Relaxed crystal structures

Hf2Mo2N (R-3m), relaxed in r2SCAN:
{"group": "R-3m", "cell": {"a": 3.13, "c": 27.766}, "sites": [["Hf", "6c", 0, 0, 0.3806], ["Mo", "6c", 0, 0, 0.1342], ["N", "3a", 0, 0, 0]]}

Hf2Mo2N (P4/nmm), relaxed in r2SCAN:
{"group": "P4/nmm", "origin": 2, "cell": {"a": 3.23, "c": 14.525}, "sites": [["Hf", "2c", 0.25, 0.25, 0.084], ["N", "2c", 0.25, 0.25, 0.9321], ["Mo", "2c", 0.25, 0.25, 0.7825], ["Hf", "2c", 0.25, 0.25, 0.328], ["Mo", "2c", 0.25, 0.25, 0.5491]]}

Hf2Mo2N (Fd-3m), relaxed in r2SCAN:
{"group": "Fd-3m", "origin": 2, "cell": {"a": 12.292}, "sites": [["Hf", "48f", 0.3077, 0.125, 0.125], ["Mo", "32e", 0.2946, 0.2946, 0.2946], ["Mo", "16d", 0.5, 0.5, 0.5], ["N", "16c", 0, 0, 0], ["N", "8a", 0.125, 0.125, 0.125]]}

Hf2Mo2N (P4/mmm), relaxed in r2SCAN:
{"group": "P4/mmm", "cell": {"a": 3.204, "c": 15.034}, "sites": [["Hf", "1a", 0, 0, 0], ["Hf", "2h", 0.5, 0.5, 0.1585], ["N", "2g", 0, 0, 0.1431], ["Mo", "2g", 0, 0, 0.2866], ["Mo", "2h", 0.5, 0.5, 0.3783], ["Hf", "1b", 0, 0, 0.5]]}

Hf4Mo4N3 (P4/mmm), relaxed in r2SCAN:
{"group": "P4/mmm", "cell": {"a": 3.189, "c": 15.185}, "sites": [["Hf", "1a", 0, 0, 0], ["N", "1c", 0.5, 0.5, 0], ["Hf", "2h", 0.5, 0.5, 0.1598], ["N", "2g", 0, 0, 0.142], ["Mo", "2g", 0, 0, 0.2872], ["Mo", "2h", 0.5, 0.5, 0.3795], ["Hf", "1b", 0, 0, 0.5]]}

Hf2Mo2N (P3), relaxed in r2SCAN:
{"group": "P3", "cell": {"a": 5.415, "c": 36.703}, "sites": [["Hf", "1a", 0, 0, 0.0009], ["Hf", "1b", "1/3", "2/3", 0.0005], ["Hf", "1c", "2/3", "1/3", 0.9877], ["N", "3d", 0.6666, 0.0045, 0.0359], ["Hf", "3d", 0.3375, 0.0042, 0.0709], ["N", "1a", 0, 0, 0.1056], ["N", "1b", "1/3", "2/3", 0.1057], ["N", "1c", "2/3", "1/3", 0.1063], ["Hf", "3d", 0.6671, 0.0004, 0.1441], ["N", "1a", 0, 0, 0.1825], ["N", "1b", "1/3", "2/3", 0.1829], ["N", "1c", "2/3", "1/3", 0.1828], ["Hf", "3d", 0.3304, -0.0028, 0.2179], ["N", "3d", 0.6794, 0.0064, 0.2524], ["Hf", "1a", 0, 0, 0.2968], ["Mo", "1b", "1/3", "2/3", 0.2861], ["Hf", "1c", "2/3", "1/3", 0.2863], ["Mo", "3d", 0.4954, -0.0053, 0.3508], ["Hf", "1a", 0, 0, 0.393], ["Mo", "1c", "2/3", "1/3", 0.4096], ["Hf", "1b", "1/3", "2/3", 0.4232], ["Mo", "3d", 0.8335, 0.6668, 0.4672], ["Hf", "1b", "1/3", "2/3", 0.5113], ["Mo", "1a", 0, 0, 0.5255], ["Hf", "1c", "2/3", "1/3", 0.5402], ["Mo", "3d", 0.1665, 0.3333, 0.5842], ["Hf", "1c", "2/3", "1/3", 0.6282], ["Mo", "1b", "1/3", "2/3", 0.6428], ["Hf", "1a", 0, 0, 0.6573], ["Mo", "3d", 0.4999, 0, 0.7013], ["Hf", "1a", 0, 0, 0.7453], ["Mo", "1c", "2/3", "1/3", 0.76], ["Hf", "1b", "1/3", "2/3", 0.7744], ["Mo", "3d", 0.8333, 0.6668, 0.8184], ["Hf", "1b", "1/3", "2/3", 0.8623], ["Mo", "1a", 0, 0, 0.8767], ["Hf", "1c", "2/3", "1/3", 0.8923], ["Mo", "3d", 0.1653, 0.3364, 0.9351]]}

Hf2Mo2N (Pmmm), relaxed in r2SCAN:
{"group": "Pmmm", "cell": {"a": 9.673, "b": 3.213, "c": 14.847}, "sites": [["N", "2i", 0.3346, 0, 0], ["Hf", "2k", 0.1797, 0.5, 0], ["Hf", "1f", 0.5, 0.5, 0], ["N", "4x", 0.1621, 0.5, 0.144], ["Hf", "2q", 0, 0, 0.1564], ["Hf", "4w", 0.3257, 0, 0.156], ["Mo", "4x", 0.167, 0.5, 0.2878], ["Mo", "2t", 0.5, 0.5, 0.2757], ["Mo", "2q", 0, 0, 0.3802], ["Mo", "4w", 0.3359, 0, 0.3768], ["Hf", "2l", 0.1682, 0.5, 0.5], ["Hf", "1h", 0.5, 0.5, 0.5]]}

HfMo2 (I4/mmm), relaxed in r2SCAN:
{"group": "I4/mmm", "cell": {"a": 3.212, "c": 10.044}, "sites": [["Hf", "2a", 0, 0, 0], ["Mo", "4e", 0, 0, 0.3207]]}

Hf2Mo2N (P4/mmm), relaxed in r2SCAN:
{"group": "P4/mmm", "cell": {"a": 3.203, "c": 117.265}, "sites": [["Hf", "1a", 0, 0, 0], ["Hf", "2h", 0.5, 0.5, 0.0186], ["N", "2g", 0, 0, 0.0197], ["Hf", "2g", 0, 0, 0.0382], ["N", "2h", 0.5, 0.5, 0.0383], ["Hf", "2h", 0.5, 0.5, 0.0581], ["N", "2g", 0, 0, 0.0575], ["Hf", "2g", 0, 0, 0.0769], ["N", "2h", 0.5, 0.5, 0.0774], ["Hf", "2h", 0.5, 0.5, 0.0967], ["N", "2g", 0, 0, 0.0962], ["Hf", "2g", 0, 0, 0.1156], ["N", "2h", 0.5, 0.5, 0.116], ["Hf", "2h", 0.5, 0.5, 0.1352], ["N", "2g", 0, 0, 0.1354], ["Hf", "2g", 0, 0, 0.1557], ["N", "2h", 0.5, 0.5, 0.1535], ["Mo", "2h", 0.5, 0.5, 0.1722], ["Mo", "2g", 0, 0, 0.1842], ["Hf", "2h", 0.5, 0.5, 0.1996], ["Mo", "2g", 0, 0, 0.215], ["Mo", "2h", 0.5, 0.5, 0.2271], ["Hf", "2g", 0, 0, 0.2425], ["Mo", "2h", 0.5, 0.5, 0.2579], ["Mo", "2g", 0, 0, 0.27], ["Hf", "2h", 0.5, 0.5, 0.2854], ["Mo", "2g", 0, 0, 0.3008], ["Mo", "2h", 0.5, 0.5, 0.3129], ["Hf", "2g", 0, 0, 0.3283], ["Mo", "2h", 0.5, 0.5, 0.3437], ["Mo", "2g", 0, 0, 0.3559], ["Hf", "2h", 0.5, 0.5, 0.3713], ["Mo", "2g", 0, 0, 0.3866], ["Mo", "2h", 0.5, 0.5, 0.3988], ["Hf", "2g", 0, 0, 0.4142], ["Mo", "2h", 0.5, 0.5, 0.4296], ["Mo", "2g", 0, 0, 0.4417], ["Hf", "2h", 0.5, 0.5, 0.4571], ["Mo", "2g", 0, 0, 0.4725], ["Mo", "2h", 0.5, 0.5, 0.4846], ["Hf", "1b", 0, 0, 0.5]]}

Hf2Mo2N (Pmmm), relaxed in r2SCAN:
{"group": "Pmmm", "cell": {"a": 9.627, "b": 3.207, "c": 29.563}, "sites": [["N", "2i", 0.3351, 0, 0], ["Hf", "2k", 0.1769, 0.5, 0], ["Hf", "1f", 0.5, 0.5, 0], ["N", "4x", 0.1667, 0.5, 0.0776], ["Hf", "2q", 0, 0, 0.0739], ["Hf", "4w", 0.3251, 0, 0.0758], ["N", "2q", 0, 0, 0.1473], ["N", "4w", 0.334, 0, 0.1487], ["Hf", "4x", 0.1667, 0.5, 0.1551], ["Hf", "2t", 0.5, 0.5, 0.1573], ["Mo", "2q", 0, 0, 0.2218], ["Mo", "4w", 0.3323, 0, 0.222], ["Mo", "4x", 0.1664, 0.5, 0.2687], ["Mo", "2t", 0.5, 0.5, 0.2689], ["Hf", "2q", 0, 0, 0.3304], ["Hf", "4w", 0.3337, 0, 0.3301], ["Mo", "4x", 0.1667, 0.5, 0.391], ["Mo", "2t", 0.5, 0.5, 0.391], ["Mo", "2q", 0, 0, 0.4391], ["Mo", "4w", 0.3334, 0, 0.4391], ["Hf", "2l", 0.1666, 0.5, 0.5], ["Hf", "1h", 0.5, 0.5, 0.5]]}

Hf2Mo2N (P4/mmm), relaxed in r2SCAN:
{"group": "P4/mmm", "cell": {"a": 3.209, "c": 21.984}, "sites": [["Hf", "1a", 0, 0, 0], ["N", "1c", 0.5, 0.5, 0], ["Hf", "2h", 0.5, 0.5, 0.1096], ["N", "2g", 0, 0, 0.098], ["Mo", "2g", 0, 0, 0.1975], ["Mo", "2h", 0.5, 0.5, 0.2611], ["Hf", "2g", 0, 0, 0.3438], ["Mo", "2h", 0.5, 0.5, 0.4228], ["Hf", "1b", 0, 0, 0.5]]}

Hf3N2 (I4/mmm), relaxed in r2SCAN:
{"group": "I4/mmm", "cell": {"a": 3.198, "c": 13.525}, "sites": [["Hf", "2a", 0, 0, 0], ["Hf", "4e", 0, 0, 0.3312], ["N", "4e", 0, 0, 0.169]]}

Hf2Mo2N (P4/mmm), relaxed in r2SCAN:
{"group": "P4/mmm", "cell": {"a": 3.199, "c": 118.684}, "sites": [["Hf", "1a", 0, 0, 0], ["N", "1c", 0.5, 0.5, 0], ["Hf", "2h", 0.5, 0.5, 0.0188], ["Hf", "2g", 0, 0, 0.0382], ["N", "2h", 0.5, 0.5, 0.0383], ["Hf", "2h", 0.5, 0.5, 0.0569], ["N", "2g", 0, 0, 0.0565], ["Hf", "2g", 0, 0, 0.0759], ["Hf", "2h", 0.5, 0.5, 0.0961], ["N", "2g", 0, 0, 0.0939], ["Mo", "2g", 0, 0, 0.1122], ["Mo", "2h", 0.5, 0.5, 0.1239], ["Hf", "2g", 0, 0, 0.1393], ["Mo", "2h", 0.5, 0.5, 0.1544], ["Mo", "2g", 0, 0, 0.1664], ["Hf", "2h", 0.5, 0.5, 0.1817], ["Mo", "2g", 0, 0, 0.1969], ["Mo", "2h", 0.5, 0.5, 0.2089], ["Hf", "2g", 0, 0, 0.2241], ["Mo", "2h", 0.5, 0.5, 0.2393], ["Mo", "2g", 0, 0, 0.2513], ["Hf", "2h", 0.5, 0.5, 0.2666], ["Mo", "2g", 0, 0, 0.2818], ["Mo", "2h", 0.5, 0.5, 0.2938], ["Hf", "2g", 0, 0, 0.309], ["Mo", "2h", 0.5, 0.5, 0.3242], ["Mo", "2g", 0, 0, 0.3362], ["Hf", "2h", 0.5, 0.5, 0.3515], ["Mo", "2g", 0, 0, 0.3667], ["Mo", "2h", 0.5, 0.5, 0.3786], ["Hf", "2g", 0, 0, 0.3948], ["N", "2h", 0.5, 0.5, 0.3971], ["Hf", "2h", 0.5, 0.5, 0.4152], ["N", "2g", 0, 0, 0.4152], ["N", "2h", 0.5, 0.5, 0.4334], ["Hf", "2g", 0, 0, 0.4355], ["Mo", "2h", 0.5, 0.5, 0.4518], ["Mo", "2g", 0, 0, 0.4634], ["Hf", "2h", 0.5, 0.5, 0.4796], ["N", "2g", 0, 0, 0.4818], ["Hf", "1b", 0, 0, 0.5], ["N", "1d", 0.5, 0.5, 0.5]]}

Hf2Mo2N (P3), relaxed in r2SCAN:
{"group": "P3", "cell": {"a": 5.4, "c": 18.502}, "sites": [["Hf", "1a", 0, 0, 0.0001], ["Hf", "1b", "1/3", "2/3", 0], ["Hf", "1c", "2/3", "1/3", 0.971], ["N", "3d", 0.6676, 0.0091, 0.0638], ["Hf", "3d", 0.3337, 0.0007, 0.1387], ["N", "3d", 0.6783, 0, 0.2126], ["Hf", "1a", 0, 0, 0.2979], ["Mo", "1b", "1/3", "2/3", 0.2792], ["Hf", "1c", "2/3", "1/3", 0.2742], ["Mo", "3d", 0.4962, -0.0032, 0.4038], ["Hf", "1a", 0, 0, 0.4884], ["Mo", "1c", "2/3", "1/3", 0.5208], ["Hf", "1b", "1/3", "2/3", 0.548], ["Mo", "3d", 0.8333, 0.6667, 0.6354], ["Hf", "1b", "1/3", "2/3", 0.7228], ["Mo", "1a", 0, 0, 0.75], ["Hf", "1c", "2/3", "1/3", 0.7823], ["Mo", "3d", 0.1652, 0.3361, 0.8677]]}

Hf2Mo2N (P4/nmm), relaxed in r2SCAN:
{"group": "P4/nmm", "origin": 2, "cell": {"a": 3.202, "c": 44.209}, "sites": [["Hf", "2c", 0.25, 0.25, 0.0569], ["Hf", "2c", 0.25, 0.25, 0.2837], ["Hf", "2c", 0.25, 0.25, 0.3859], ["Hf", "2c", 0.25, 0.25, 0.5592], ["Hf", "2c", 0.25, 0.25, 0.6671], ["Hf", "2c", 0.25, 0.25, 0.8295], ["Mo", "2c", 0.25, 0.25, 0.1301], ["Mo", "2c", 0.25, 0.25, 0.2119], ["Mo", "2c", 0.25, 0.25, 0.4845], ["Mo", "2c", 0.25, 0.25, 0.7557], ["Mo", "2c", 0.25, 0.25, 0.9022], ["Mo", "2c", 0.25, 0.25, 0.9839], ["N", "2c", 0.25, 0.25, 0.3367], ["N", "2c", 0.25, 0.25, 0.435], ["N", "2c", 0.25, 0.25, 0.6137]]}
